Hexagonal Sr2CuS3 from first principles

This crystal was modelled from Ba2CuSe3 (P-6; itself a randomly generated crystal) by replacing Se by S, then replacing Ba by Sr.

VASP relaxed the cell in PBE, with PBE PAW potentials (S, Cu, Sr_sv), a 500 eV cutoff, Gaussian smearing of 0.1 eV. A copy was also relaxed with the machine-learned potential PET-OMat-S.

Computing times, on virtual CPUs of a shared server
Method | k-points | One run
PBE (VASP) | 6×6×7 | 3.8 min on 2 CPUs
PET-OMat-S | n/a | under 1 s on 1 CPU
One run is the wall time to compute the 6-atom cell from scratch, at fixed geometry with those k-points, plus any analysis of its bands, orbitals and charges, which differs between methods.

A machine-learned potential finds that this structure, once disturbed, distorts and gains at least 156 meV per atom. The density of states is a broadened average over interpolated bands, and can be 20% or more from the value at the Fermi level itself. The formation energy's elemental references include the S8 molecule. The spins were started parallel, and another order may lie lower.

The crystal is hexagonal (P-6). Its primitive cell in JSON:
{"lattice_angstrom": [[7.0448, 0.0, 0.0], [-3.5224, 6.101, 0.0], [0.0, 0.0, 4.3763]], "species": ["Cu", "S", "S", "S", "Sr", "Sr"], "fractional": [[0.0, 0.0, 0.5], [0.0716, 0.3442, 0.5], [0.6558, 0.7274, 0.5], [0.2726, 0.9284, 0.5], [0.6667, 0.3333, 0.5], [0.3333, 0.6667, 0.0]]}

At 0 K, PET-OMat-S finds it unstable against strain.

Property | PBE | PET-OMat-S
Formation energy (eV/atom) | −1.095 | −1.115
Spin moment per atom (μB) | 0.16 | n/a
Volume per atom (Å³) | 31.35 | 31.22
Density of states at E_F (states/eV per atom) | 0.65 | n/a

It has no band gap in PBE, and the states at the Fermi level are mainly S p and Cu d.